Relaxed structures: RbLiCdS2

In RbLiCdS2, every S atom was replaced by Se or Te. Each began in the structure of RbLiCdS2, and the atoms and the lattice relaxed within its symmetry.

RbLiCdS2 (I-4m2), relaxed in LDA (GPAW):
{"group": "I-4m2", "cell": {"a": 4.078, "c": 13.361}, "sites": [["Cd", "2d", 0, 0.5, 0.75], ["Li", "2c", 0, 0.5, 0.25], ["Rb", "2a", 0, 0, 0], ["S", "4e", 0, 0, 0.3581]]}

RbLiCdSe2 (I-4m2), relaxed in LDA (GPAW):
{"group": "I-4m2", "cell": {"a": 4.219, "c": 13.861}, "sites": [["Cd", "2d", 0, 0.5, 0.75], ["Li", "2c", 0, 0.5, 0.25], ["Rb", "2a", 0, 0, 0], ["Se", "4e", 0, 0, 0.3616]]}

RbLiCdTe2 (I-4m2), relaxed in LDA (GPAW):
{"group": "I-4m2", "cell": {"a": 4.455, "c": 14.84}, "sites": [["Cd", "2d", 0, 0.5, 0.75], ["Li", "2c", 0, 0.5, 0.25], ["Rb", "2a", 0, 0, 0], ["Te", "4e", 0, 0, 0.3641]]}

RbLiCdSe2 (I-4m2), held on the lattice of RbLiCdS2, relaxed in r2SCAN (VASP):
{"group": "I-4m2", "cell": {"a": 4.197, "c": 13.858}, "sites": [["Cd", "2d", 0, 0.5, 0.75], ["Li", "2c", 0, 0.5, 0.25], ["Rb", "2a", 0, 0, 0], ["Se", "4e", 0, 0, 0.3633]]}

RbLiCdSe2 (I-4m2), held on the lattice of RbLiCdS2, relaxed in PBEsol (Quantum ESPRESSO):
{"group": "I-4m2", "cell": {"a": 4.15, "c": 13.662}, "sites": [["Cd", "2d", 0, 0.5, 0.75], ["Li", "2c", 0, 0.5, 0.25], ["Rb", "2a", 0, 0, 0], ["Se", "4e", 0, 0, 0.3657]]}

RbLiCdSe2 (I-4m2), held on the lattice of RbLiCdS2, relaxed in LDA (GPAW):
{"group": "I-4m2", "cell": {"a": 4.078, "c": 13.364}, "sites": [["Cd", "2d", 0, 0.5, 0.75], ["Li", "2c", 0, 0.5, 0.25], ["Rb", "2a", 0, 0, 0], ["Se", "4e", 0, 0, 0.3674]]}
